Relaxed surfaces of Bi4Mg2Dy2CuNi (R3m)

Miller indices refer to the conventional cell with roughly a = 4.3 Å, c = 86.1 Å. A slab's termination, or an adsorbate's site, needn't be the most stable one. Unless it was free, the lattice is the bulk crystal's, which may come from another functional.

A (1 0 -1 16) slab (32 Bi, 8 Cu, 16 Dy, 16 Mg and 8 Ni atoms), relaxed in r2SCAN+rVV10 with the first 36 atoms held:
80
Lattice="4.4213 0 0 0 35.4363 0 0 0 27.8691" pbc="T T F"
Mg 0 4.484 12.339
Dy 0 8.943 12.319
Bi 2.211 11.113 12.35
Dy 0 13.339 12.342
Bi 2.211 15.544 12.349
Bi 2.211 19.976 12.347
Bi 2.211 28.857 12.332
Mg 0 31.057 12.342
Bi 2.211 2.251 12.352
Bi 2.211 6.599 12.409
Dy 0 17.753 12.353
Dy 0 22.174 12.359
Bi 2.211 24.4 12.351
Bi 2.211 33.193 12.398
Mg 0 35.397 12.405
Mg 0 26.408 12.497
Cu 0 2.213 13.941
Ni 0 6.653 13.933
Cu 0 28.807 13.928
Ni 0 33.227 13.935
Dy 2.211 11.149 15.448
Mg 2.211 2.167 15.534
Bi 0 4.457 15.481
Mg 2.211 6.69 15.468
Bi 0 8.806 15.538
Bi 0 13.32 15.479
Dy 2.211 15.546 15.471
Bi 0 17.75 15.478
Dy 2.211 19.96 15.482
Bi 0 22.183 15.476
Dy 2.211 24.381 15.488
Bi 0 26.607 15.48
Bi 0 31.064 15.461
Mg 2.211 33.263 15.472
Bi 0 35.399 15.527
Mg 2.211 28.615 15.626
Ni 0 28.946 8.032
Cu 0 24.348 8.133
Bi 0 21.949 8.962
Bi 0 8.897 9.099
Bi 0 13.283 9.078
Bi 0 17.648 9.079
Bi 0 26.676 9.116
Bi 0 35.416 9.138
Bi 0 4.387 9.218
Bi 0 31.139 9.235
Mg 2.211 2.267 9.337
Dy 2.211 6.735 9.297
Dy 2.211 11.102 9.329
Dy 2.211 15.459 9.336
Dy 2.211 19.776 9.335
Mg 2.211 28.889 9.323
Mg 2.211 33.27 9.372
Mg 2.211 23.865 9.555
Cu 2.211 0.029 10.804
Ni 2.211 4.451 10.809
Cu 2.211 26.574 10.762
Ni 2.211 31.055 10.812
Cu 2.211 30.991 17.029
Cu 2.211 4.37 17.063
Ni 2.211 8.868 17.071
Ni 2.211 35.416 17.085
Mg 0 4.079 18.537
Mg 0 8.906 18.512
Dy 0 13.466 18.512
Dy 0 17.817 18.499
Dy 0 22.212 18.499
Dy 0 26.65 18.492
Mg 0 35.368 18.507
Mg 0 30.907 18.578
Bi 2.211 33.217 18.616
Bi 2.211 2.094 18.712
Bi 2.211 6.609 18.672
Bi 2.211 11.063 18.684
Bi 2.211 20.018 18.74
Bi 2.211 24.445 18.734
Bi 2.211 15.62 18.76
Bi 2.211 28.889 18.797
Cu 0 6.483 19.882
Ni 0 11.184 19.867

A (1 0 -1 16) slab (32 Bi, 8 Cu, 16 Dy, 16 Mg and 8 Ni atoms), relaxed in r2SCAN+rVV10 with the first 40 atoms held:
80
Lattice="4.4213 0 0 0 35.4363 0 0 0 26.3498" pbc="T T F"
Bi 0 0.041 10.812
Mg 2.211 2.24 10.823
Bi 0 8.87 10.833
Mg 2.211 11.103 10.82
Dy 2.211 15.562 10.799
Bi 0 17.733 10.83
Dy 2.211 19.959 10.822
Bi 0 22.164 10.83
Dy 2.211 24.373 10.833
Bi 0 26.596 10.827
Dy 2.211 28.794 10.839
Bi 0 31.02 10.831
Bi 0 4.376 10.878
Mg 2.211 6.58 10.886
Bi 0 13.219 10.89
Mg 2.211 33.028 10.977
Ni 2.211 4.41 12.416
Cu 2.211 8.832 12.421
Ni 2.211 13.273 12.414
Cu 2.211 35.427 12.409
Bi 2.211 2.247 13.941
Mg 0 13.31 13.949
Dy 0 17.769 13.928
Mg 0 4.446 13.952
Bi 2.211 6.583 14.008
Mg 0 8.787 14.015
Bi 2.211 11.077 13.962
Bi 2.211 15.426 14.019
Bi 2.211 19.939 13.96
Dy 0 22.166 13.951
Bi 2.211 24.37 13.959
Dy 0 26.58 13.962
Bi 2.211 28.803 13.957
Dy 0 31.001 13.969
Bi 2.211 33.226 13.961
Mg 0 35.235 14.106
Cu 0 2.197 15.538
Ni 0 6.617 15.545
Ni 0 15.479 15.543
Cu 0 11.039 15.551
Bi 2.211 6.574 7.625
Bi 2.211 15.545 7.582
Bi 2.211 19.961 7.573
Bi 2.211 24.381 7.583
Bi 2.211 28.801 7.568
Bi 2.211 33.26 7.62
Bi 2.211 11.017 7.7
Bi 2.211 2.191 7.751
Mg 0 8.882 7.814
Dy 0 13.373 7.78
Dy 0 17.768 7.805
Dy 0 22.184 7.805
Dy 0 26.619 7.803
Mg 0 35.405 7.796
Mg 0 4.411 7.854
Mg 0 30.667 7.951
Cu 0 33.178 9.237
Ni 0 2.194 9.255
Cu 0 6.639 9.283
Ni 0 11.075 9.285
Mg 2.211 6.652 16.993
Mg 2.211 10.959 17.04
Mg 2.211 15.566 16.981
Dy 2.211 20.092 16.994
Dy 2.211 24.432 16.982
Dy 2.211 28.814 16.981
Dy 2.211 33.224 16.97
Mg 2.211 1.879 17.073
Bi 0 4.417 17.141
Bi 0 8.772 17.216
Bi 0 13.298 17.196
Bi 0 17.697 17.164
Bi 0 22.238 17.241
Bi 0 26.622 17.225
Bi 0 31.033 17.224
Bi 0 0.004 17.274
Ni 2.211 17.812 18.35
Cu 2.211 4.3 18.39
Ni 2.211 8.805 18.422
Cu 2.211 13.241 18.445

A (0001) slab (8 Bi, 2 Cu, 4 Dy, 4 Mg and 2 Ni atoms), relaxed in r2SCAN+rVV10 with the first 12 atoms held:
20
Lattice="4.4213 0 0 -2.2107 3.829 0 0 0 42.4678" pbc="T T F"
Bi 0 0 13.082
Dy 0 2.553 14.906
Bi 2.211 1.276 16.703
Dy 0 0 18.507
Bi 0 2.553 20.327
Dy 2.211 1.276 22.116
Bi 0 0 23.94
Mg 0 2.553 25.497
Cu 0 0 26.632
Bi 2.211 1.276 27.594
Mg 0 0 29.385
Ni 2.211 1.276 30.241
Mg 0 0 7.832
Ni 2.211 1.276 8.672
Bi 0 2.553 9.325
Dy 2.211 1.276 11.363
Bi 0 2.553 31.09
Mg 2.211 1.276 32.976
Cu 0 2.553 33.891
Bi 0 0 34.772

A (1 0 -1 10) slab (24 Bi, 6 Cu, 12 Dy, 12 Mg and 6 Ni atoms), relaxed in r2SCAN+rVV10 with the first 31 atoms held:
60
Lattice="4.4213 0 0 0 31.6481 0 0 0 29.2205" pbc="T T F"
Ni 2.211 4.67 12.044
Bi 0 13.698 12.25
Bi 2.211 29.445 12.284
Dy 2.211 15.864 12.69
Mg 0 31.604 12.727
Cu 0 24.843 12.917
Bi 2.211 2.211 13.128
Bi 0 18.044 13.124
Mg 0 4.403 13.557
Dy 2.211 20.196 13.571
Ni 0 29.175 13.798
Bi 2.211 6.463 14.044
Bi 0 22.379 14.003
Dy 0 8.778 14.418
Mg 2.211 24.319 14.543
Cu 0 1.86 14.678
Bi 2.211 10.899 14.878
Bi 0 26.752 14.865
Dy 0 13.083 15.31
Mg 2.211 28.906 15.311
Ni 0 6.214 15.548
Bi 2.211 15.243 15.754
Bi 0 30.989 15.788
Mg 2.211 1.5 16.231
Dy 0 17.408 16.194
Cu 2.211 26.387 16.421
Bi 0 3.755 16.632
Bi 2.211 19.588 16.628
Mg 2.211 5.947 17.061
Dy 0 21.74 17.074
Ni 2.211 30.719 17.302
Cu 0 30.164 7.965
Bi 0 27.709 8.805
Ni 0 3.098 8.875
Mg 2.211 29.926 9.343
Bi 0 0.658 9.486
Mg 2.211 2.857 10.158
Ni 2.211 27.561 10.347
Bi 0 5.027 10.482
Dy 2.211 7.281 11.04
Cu 2.211 0.303 11.137
Bi 0 9.426 11.241
Bi 2.211 25.178 11.368
Mg 0 27.297 11.808
Dy 2.211 11.519 11.941
Bi 2.211 23.904 17.487
Bi 0 8.009 17.556
Dy 2.211 10.252 17.816
Mg 0 25.734 18.073
Bi 0 12.371 18.497
Bi 2.211 28.423 18.473
Dy 2.211 14.593 18.698
Mg 0 30.51 18.695
Bi 0 16.713 19.381
Dy 2.211 18.901 19.563
Cu 0 27.736 19.815
Bi 0 21.029 20.278
Dy 2.211 23.169 20.414
Mg 2.211 26.966 21.036
Bi 0 25.297 21.29

A (10-14) slab (24 Bi, 6 Cu, 12 Dy, 12 Mg and 6 Ni atoms), relaxed in r2SCAN+rVV10 with the first 38 atoms held:
60
Lattice="4.4213 0 0 0 29.4069 0 0 0 31.3923" pbc="T T F"
Mg 2.211 8.594 12.382
Dy 0 16.094 12.356
Dy 2.211 23.388 12.366
Ni 2.211 5.98 12.843
Ni 0 13.335 12.843
Bi 2.211 3.373 13.303
Bi 0 10.689 13.309
Bi 2.211 18.045 13.308
Bi 0 25.402 13.307
Mg 0 5.358 14.249
Mg 2.211 12.715 14.248
Dy 0 20.063 14.249
Dy 2.211 27.385 14.254
Cu 0 2.648 14.727
Cu 2.211 9.979 14.73
Bi 2.211 7.267 15.208
Bi 0 14.6 15.212
Bi 2.211 22.055 15.193
Bi 0 29.403 15.194
Dy 2.211 16.759 16.127
Dy 0 24.052 16.137
Mg 2.211 1.751 16.181
Mg 0 9.259 16.153
Ni 0 6.644 16.614
Ni 2.211 14 16.613
Bi 0 4.037 17.074
Bi 2.211 11.354 17.08
Bi 0 18.71 17.079
Bi 2.211 26.066 17.078
Mg 2.211 6.023 18.02
Mg 0 13.38 18.019
Dy 2.211 20.728 18.019
Dy 0 28.05 18.025
Cu 2.211 3.312 18.497
Cu 0 10.643 18.501
Bi 2.211 0.661 18.965
Bi 0 7.932 18.979
Bi 0 22.719 18.964
Bi 0 13.317 7.877
Dy 2.211 15.454 8.74
Ni 2.211 12.618 9.156
Bi 0 17.493 9.457
Bi 2.211 9.989 9.559
Mg 0 11.926 10.491
Dy 2.211 19.38 10.591
Cu 0 9.234 10.924
Bi 0 21.476 11.283
Bi 0 6.541 11.476
Bi 2.211 13.907 11.48
Mg 2.211 9.854 19.834
Dy 2.211 24.756 19.775
Mg 0 2.294 19.963
Ni 2.211 7.291 20.328
Bi 2.211 4.789 20.955
Bi 0 26.622 20.988
Dy 2.211 28.671 21.631
Mg 0 6.757 21.674
Cu 0 3.833 22.123
Bi 0 1.114 22.988
Mg 2.211 2.799 23.128

A (10-17) slab (24 Bi, 6 Cu, 12 Dy, 12 Mg and 6 Ni atoms), relaxed in r2SCAN+rVV10 with the first 29 atoms held:
60
Lattice="4.4213 0 0 -2.2107 30.3072 0 0 0 28.8766" pbc="T T F"
Dy 2.211 14.487 11.969
Bi 2.211 4.955 12.238
Cu 0 0.311 12.335
Dy 0 25.927 12.446
Bi 0 16.541 12.67
Ni 2.211 11.81 12.794
Mg 0 7.049 12.928
Bi 2.211 28.046 13.128
Dy 2.211 18.661 13.352
Bi 2.211 9.243 13.586
Ni 0 4.512 13.71
Mg 0 29.91 13.889
Bi 0 20.754 14.042
Mg 0 11.37 14.266
Bi 0 1.982 14.491
Dy 2.211 22.854 14.73
Bi 2.211 13.36 14.988
Cu 0 8.715 15.085
Mg 2.211 4.07 15.182
Bi 0 24.97 15.413
Dy 0 15.616 15.627
Bi 0 6.084 15.897
Cu 2.211 1.44 15.993
Dy 2.211 27.056 16.105
Bi 2.211 17.67 16.329
Ni 0 12.939 16.453
Mg 2.211 8.178 16.586
Bi 0 29.175 16.787
Dy 0 19.789 17.011
Bi 2.211 11.169 7.86
Dy 0 13.407 8.459
Bi 2.211 15.516 8.921
Ni 0 10.65 9.213
Dy 0 17.536 9.815
Bi 0 8.067 9.904
Bi 2.211 19.694 10.268
Ni 2.211 3.25 10.372
Mg 2.211 10.129 10.624
Bi 2.211 0.799 10.808
Dy 0 21.705 11.179
Cu 2.211 7.548 11.361
Bi 0 12.21 11.369
Mg 0 2.854 11.6
Bi 2.211 23.886 11.636
Ni 2.211 5.684 17.386
Bi 0 10.52 17.393
Mg 0 0.605 17.594
Mg 2.211 12.635 17.818
Bi 2.211 21.828 17.848
Bi 2.211 3.171 18.183
Dy 0 23.992 18.266
Cu 2.211 9.678 18.709
Mg 0 5.231 18.793
Bi 2.211 26.014 19.219
Cu 0 2.429 19.515
Dy 0 28.134 19.611
Bi 2.211 7.016 19.797
Mg 0 8.748 19.758
Mg 2.211 1.56 20.663
Bi 2.211 30.152 20.718

A (1 0 -1 16) slab (24 Bi, 6 Cu, 12 Dy, 12 Mg and 6 Ni atoms), relaxed in RPBE with the first 38 atoms held:
60
Lattice="4.5309 0 0 0 36.2514 0 0 0 24.9441" pbc="T T F"
Ni 0 29.525 6.774
Cu 0 24.815 6.907
Bi 0 9.098 7.844
Bi 0 13.563 7.849
Bi 0 22.354 7.78
Bi 0 17.994 7.866
Bi 0 27.212 7.907
Bi 0 36.172 7.906
Bi 0 4.47 7.963
Bi 0 31.781 8.003
Mg 2.265 2.293 8.136
Dy 2.265 6.886 8.091
Dy 2.265 11.337 8.127
Dy 2.265 15.767 8.148
Mg 2.265 29.479 8.094
Dy 2.265 20.143 8.16
Mg 2.265 33.969 8.159
Mg 2.265 24.318 8.37
Ni 2.265 4.535 9.595
Cu 2.265 27.144 9.629
Ni 2.265 31.683 9.624
Cu 2.265 36.226 9.616
Dy 0 9.138 11.147
Bi 2.265 2.282 11.188
Mg 0 4.577 11.168
Bi 2.265 6.742 11.239
Bi 2.265 11.347 11.186
Dy 0 13.618 11.183
Bi 2.265 15.861 11.199
Dy 0 18.112 11.21
Bi 2.265 20.377 11.21
Dy 0 22.614 11.23
Bi 2.265 24.887 11.225
Bi 2.265 29.47 11.188
Mg 0 31.723 11.198
Bi 2.265 33.916 11.249
Mg 0 36.172 11.256
Mg 0 26.946 11.372
Cu 0 2.184 12.807
Ni 0 6.815 12.803
Cu 0 29.369 12.797
Ni 0 33.912 12.857
Mg 2.265 1.891 14.309
Mg 2.265 6.835 14.278
Dy 2.265 11.522 14.268
Dy 2.265 15.933 14.256
Dy 2.265 20.395 14.27
Dy 2.265 24.901 14.28
Mg 2.265 33.879 14.286
Bi 0 9.064 14.448
Mg 2.265 29.275 14.356
Bi 0 31.667 14.429
Bi 0 4.481 14.456
Bi 0 13.709 14.544
Bi 0 18.167 14.535
Bi 0 22.663 14.547
Bi 0 36.102 14.516
Bi 0 27.207 14.624
Cu 2.265 4.359 15.721
Ni 2.265 9.192 15.652

A (1 0 -1 16) slab with H added as an adsorbate (48 Bi, 12 Cu, 24 Dy, 1 H, 24 Mg and 12 Ni atoms), relaxed in RPBE with the first 76 atoms held:
121
Lattice="9.0619 0 0 0 36.2514 0 0 0 24.9441" pbc="T T F"
Ni 0 29.525 6.774
Ni 4.531 29.525 6.774
Cu 0 24.815 6.907
Cu 4.531 24.815 6.907
Bi 0 9.098 7.844
Bi 4.531 9.098 7.844
Bi 0 13.563 7.849
Bi 4.531 13.563 7.849
Bi 0 22.354 7.78
Bi 4.531 22.354 7.78
Bi 0 17.994 7.866
Bi 4.531 17.994 7.866
Bi 0 27.212 7.907
Bi 4.531 27.212 7.907
Bi 0 36.172 7.906
Bi 4.531 36.172 7.906
Bi 0 4.47 7.963
Bi 4.531 4.47 7.963
Bi 0 31.781 8.003
Bi 4.531 31.781 8.003
Mg 2.265 2.293 8.136
Mg 6.796 2.293 8.136
Dy 2.265 6.886 8.091
Dy 6.796 6.886 8.091
Dy 2.265 11.337 8.127
Dy 6.796 11.337 8.127
Dy 2.265 15.767 8.148
Dy 6.796 15.767 8.148
Mg 2.265 29.479 8.094
Mg 6.796 29.479 8.094
Dy 2.265 20.143 8.16
Dy 6.796 20.143 8.16
Mg 2.265 33.969 8.159
Mg 6.796 33.969 8.159
Mg 2.265 24.318 8.37
Mg 6.796 24.318 8.37
Ni 2.265 4.535 9.595
Ni 6.796 4.535 9.595
Cu 2.265 27.144 9.629
Cu 6.796 27.144 9.629
Ni 2.265 31.683 9.624
Ni 6.796 31.683 9.624
Cu 2.265 36.226 9.616
Cu 6.796 36.226 9.616
Dy 0 9.138 11.147
Dy 4.531 9.138 11.147
Bi 2.265 2.282 11.188
Bi 6.796 2.282 11.188
Mg 0 4.577 11.168
Mg 4.531 4.577 11.168
Bi 2.265 6.742 11.239
Bi 6.796 6.742 11.239
Bi 2.265 11.347 11.186
Bi 6.796 11.347 11.186
Dy 0 13.618 11.183
Dy 4.531 13.618 11.183
Bi 2.265 15.861 11.199
Bi 6.796 15.861 11.199
Dy 0 18.112 11.21
Dy 4.531 18.112 11.21
Bi 2.265 20.377 11.21
Bi 6.796 20.377 11.21
Dy 0 22.614 11.23
Dy 4.531 22.614 11.23
Bi 2.265 24.887 11.225
Bi 6.796 24.887 11.225
Bi 2.265 29.47 11.188
Bi 6.796 29.47 11.188
Mg 0 31.723 11.198
Mg 4.531 31.723 11.198
Bi 2.265 33.916 11.249
Bi 6.796 33.916 11.249
Mg 0 36.172 11.256
Mg 4.531 36.172 11.256
Mg 0 26.946 11.372
Mg 4.531 26.946 11.372
Cu 0.001 2.187 12.807
Cu 4.53 2.187 12.806
Ni 0.009 6.791 12.779
Ni 4.522 6.791 12.779
Cu 0 29.373 12.796
Cu 4.531 29.373 12.796
Ni 0 33.918 12.853
Ni 4.531 33.918 12.853
Mg 2.265 1.895 14.32
Mg 6.796 1.888 14.317
Mg 6.796 6.832 14.262
Dy 6.796 11.494 14.267
Dy 2.265 15.945 14.256
Dy 6.796 15.966 14.253
Dy 2.265 20.412 14.269
Dy 6.796 20.405 14.269
Dy 2.265 24.914 14.281
Dy 6.796 24.916 14.281
Mg 2.265 33.875 14.275
Mg 6.796 33.879 14.276
Bi 0.003 4.493 14.437
Bi 4.528 4.493 14.437
Mg 2.266 6.892 14.356
Bi 0.025 9.018 14.439
Bi 4.506 9.018 14.439
Dy 2.265 11.62 14.36
Mg 2.265 29.321 14.359
Mg 6.796 29.318 14.359
Bi 4.532 31.674 14.442
Bi 9.061 31.674 14.442
Bi 4.567 13.742 14.53
Bi 9.026 13.742 14.53
Bi 0.006 18.188 14.534
Bi 4.524 18.188 14.534
Bi 4.532 22.68 14.545
Bi 9.06 22.68 14.545
Bi 0.002 36.103 14.515
Bi 4.529 36.103 14.515
Bi 0.001 27.228 14.623
Bi 4.53 27.228 14.623
Ni 6.796 9.152 15.624
Cu 2.266 4.372 15.72
Cu 6.796 4.355 15.708
Ni 2.266 9.388 15.727
H 2.256 10.802 16.431

A (1 0 -1 16) slab with H added as an adsorbate (48 Bi, 12 Cu, 24 Dy, 1 H, 24 Mg and 12 Ni atoms), relaxed in RPBE with the first 76 atoms held:
121
Lattice="9.0619 0 0 0 36.2514 0 0 0 24.9441" pbc="T T F"
Ni 0 29.525 6.774
Ni 4.531 29.525 6.774
Cu 0 24.815 6.907
Cu 4.531 24.815 6.907
Bi 0 9.098 7.844
Bi 4.531 9.098 7.844
Bi 0 13.563 7.849
Bi 4.531 13.563 7.849
Bi 0 22.354 7.78
Bi 4.531 22.354 7.78
Bi 0 17.994 7.866
Bi 4.531 17.994 7.866
Bi 0 27.212 7.907
Bi 4.531 27.212 7.907
Bi 0 36.172 7.906
Bi 4.531 36.172 7.906
Bi 0 4.47 7.963
Bi 4.531 4.47 7.963
Bi 0 31.781 8.003
Bi 4.531 31.781 8.003
Mg 2.265 2.293 8.136
Mg 6.796 2.293 8.136
Dy 2.265 6.886 8.091
Dy 6.796 6.886 8.091
Dy 2.265 11.337 8.127
Dy 6.796 11.337 8.127
Dy 2.265 15.767 8.148
Dy 6.796 15.767 8.148
Mg 2.265 29.479 8.094
Mg 6.796 29.479 8.094
Dy 2.265 20.143 8.16
Dy 6.796 20.143 8.16
Mg 2.265 33.969 8.159
Mg 6.796 33.969 8.159
Mg 2.265 24.318 8.37
Mg 6.796 24.318 8.37
Ni 2.265 4.535 9.595
Ni 6.796 4.535 9.595
Cu 2.265 27.144 9.629
Cu 6.796 27.144 9.629
Ni 2.265 31.683 9.624
Ni 6.796 31.683 9.624
Cu 2.265 36.226 9.616
Cu 6.796 36.226 9.616
Dy 0 9.138 11.147
Dy 4.531 9.138 11.147
Bi 2.265 2.282 11.188
Bi 6.796 2.282 11.188
Mg 0 4.577 11.168
Mg 4.531 4.577 11.168
Bi 2.265 6.742 11.239
Bi 6.796 6.742 11.239
Bi 2.265 11.347 11.186
Bi 6.796 11.347 11.186
Dy 0 13.618 11.183
Dy 4.531 13.618 11.183
Bi 2.265 15.861 11.199
Bi 6.796 15.861 11.199
Dy 0 18.112 11.21
Dy 4.531 18.112 11.21
Bi 2.265 20.377 11.21
Bi 6.796 20.377 11.21
Dy 0 22.614 11.23
Dy 4.531 22.614 11.23
Bi 2.265 24.887 11.225
Bi 6.796 24.887 11.225
Bi 2.265 29.47 11.188
Bi 6.796 29.47 11.188
Mg 0 31.723 11.198
Mg 4.531 31.723 11.198
Bi 2.265 33.916 11.249
Bi 6.796 33.916 11.249
Mg 0 36.172 11.256
Mg 4.531 36.172 11.256
Mg 0 26.946 11.372
Mg 4.531 26.946 11.372
Cu 0.035 2.19 12.839
Cu 4.496 2.19 12.839
Ni 0.003 6.813 12.783
Ni 4.528 6.813 12.782
Cu 4.536 29.362 12.797
Cu 9.057 29.362 12.797
Ni 4.535 33.899 12.844
Ni 9.058 33.899 12.844
Mg 6.796 2.074 14.31
Mg 6.796 6.831 14.255
Dy 2.266 11.505 14.271
Dy 6.797 11.509 14.267
Dy 2.266 15.928 14.256
Dy 6.797 15.924 14.255
Dy 2.266 20.384 14.268
Dy 6.796 20.394 14.269
Dy 2.266 24.934 14.284
Dy 6.796 24.868 14.279
Mg 2.265 29.142 14.338
Mg 6.796 33.576 14.256
Mg 2.266 34.16 14.268
Bi 0.009 4.551 14.406
Bi 4.523 4.552 14.406
Mg 2.265 6.7 14.356
Bi 0.013 9.037 14.439
Bi 4.519 9.037 14.439
Mg 6.796 29.499 14.364
Bi 0.154 31.665 14.433
Bi 4.377 31.665 14.433
Bi 0.002 13.698 14.543
Bi 4.529 13.698 14.543
Bi 4.534 18.163 14.534
Bi 9.059 18.163 14.534
Bi 0.014 22.664 14.545
Bi 4.517 22.664 14.545
Bi 4.711 36.063 14.475
Bi 8.882 36.063 14.475
Mg 2.266 1.576 14.555
Bi 4.592 27.219 14.62
Bi 9.001 27.219 14.62
Ni 2.266 9.146 15.646
Ni 6.797 9.186 15.628
Cu 2.266 3.975 15.689
Cu 6.797 4.44 15.706
H 2.266 2.467 16.258

A (1 0 -1 16) slab with H added as an adsorbate (48 Bi, 12 Cu, 24 Dy, 1 H, 24 Mg and 12 Ni atoms), relaxed in RPBE with the first 76 atoms held:
121
Lattice="9.0619 0 0 0 36.2514 0 0 0 24.9441" pbc="T T F"
Cu 2.265 4.373 6.706
Cu 6.796 4.373 6.706
Ni 2.265 9.195 6.795
Ni 6.796 9.195 6.795
Bi 0 27.217 7.824
Bi 4.531 27.217 7.824
Bi 0 13.713 7.9
Bi 4.531 13.713 7.9
Bi 0 18.172 7.909
Bi 4.531 18.172 7.909
Bi 0 22.671 7.897
Bi 4.531 22.671 7.897
Bi 0 36.125 7.935
Bi 4.531 36.125 7.935
Bi 0 4.503 7.971
Bi 4.531 4.503 7.971
Bi 0 9.065 7.998
Bi 4.531 9.065 7.998
Bi 0 31.71 8.012
Bi 4.531 31.71 8.012
Mg 2.265 1.916 8.133
Mg 6.796 1.916 8.133
Mg 2.265 29.294 8.082
Mg 6.796 29.294 8.082
Mg 2.265 6.844 8.17
Mg 6.796 6.844 8.17
Dy 2.265 11.526 8.177
Dy 6.796 11.526 8.177
Dy 2.265 15.938 8.187
Dy 6.796 15.938 8.187
Dy 2.265 20.4 8.174
Dy 6.796 20.4 8.174
Dy 2.265 24.909 8.163
Dy 6.796 24.909 8.163
Mg 2.265 33.922 8.162
Mg 6.796 33.922 8.162
Cu 0 2.24 9.624
Cu 4.531 2.24 9.624
Ni 0 6.8 9.645
Ni 4.531 6.8 9.645
Cu 0 29.41 9.611
Cu 4.531 29.41 9.611
Ni 0 33.948 9.616
Ni 4.531 33.948 9.616
Mg 0 26.946 11.073
Mg 4.531 26.946 11.073
Bi 2.265 6.742 11.205
Bi 6.796 6.742 11.205
Bi 2.265 15.861 11.245
Bi 6.796 15.861 11.245
Dy 0 18.112 11.234
Dy 4.531 18.112 11.234
Bi 2.265 20.377 11.234
Bi 6.796 20.377 11.234
Dy 0 22.614 11.214
Dy 4.531 22.614 11.214
Bi 2.265 24.887 11.219
Bi 6.796 24.887 11.219
Mg 0 31.723 11.246
Mg 4.531 31.723 11.246
Bi 2.265 33.916 11.195
Bi 6.796 33.916 11.195
Mg 0 36.172 11.188
Mg 4.531 36.172 11.188
Bi 2.265 2.282 11.256
Bi 6.796 2.282 11.256
Mg 0 4.577 11.276
Mg 4.531 4.577 11.276
Dy 0 9.138 11.298
Dy 4.531 9.138 11.298
Bi 2.265 11.347 11.258
Bi 6.796 11.347 11.258
Dy 0 13.618 11.261
Dy 4.531 13.618 11.261
Bi 2.265 29.47 11.256
Bi 6.796 29.47 11.256
Cu 2.262 0.015 12.829
Cu 6.8 0.015 12.829
Ni 2.266 4.564 12.846
Ni 6.796 4.564 12.846
Ni 2.27 31.725 12.821
Ni 6.792 31.726 12.822
Cu 2.267 27.133 12.855
Cu 6.796 27.132 12.858
Mg 2.278 24.27 14.061
Mg 6.784 24.261 14.06
Mg 2.253 2.323 14.316
Mg 6.808 2.323 14.316
Dy 2.264 11.353 14.315
Dy 6.798 11.353 14.315
Dy 2.27 15.779 14.293
Dy 6.792 15.779 14.293
Dy 2.255 20.151 14.281
Dy 6.807 20.154 14.281
Mg 2.339 34.014 14.29
Mg 6.722 34.014 14.29
Dy 2.267 6.908 14.354
Dy 6.795 6.907 14.354
Mg 2.261 29.514 14.356
Mg 6.797 29.514 14.357
Bi 9.06 31.884 14.438
Bi 0 4.49 14.481
Bi 4.531 4.49 14.478
Bi 0.001 27.295 14.544
Bi 4.53 31.783 14.474
Bi 0 36.192 14.526
Bi 4.531 36.241 14.54
Bi 0 9.112 14.599
Bi 4.531 9.115 14.601
Bi 0 13.578 14.595
Bi 4.531 13.574 14.594
Bi 0 18.001 14.577
Bi 4.531 18.011 14.578
Bi 4.53 27.219 14.556
Bi 4.529 22.34 14.685
Bi 0.002 22.373 14.726
Cu 4.532 24.814 15.528
Cu 0 24.879 15.453
Ni 4.529 29.52 15.694
Ni 9.056 29.628 15.754
H 9.028 30.819 16.68
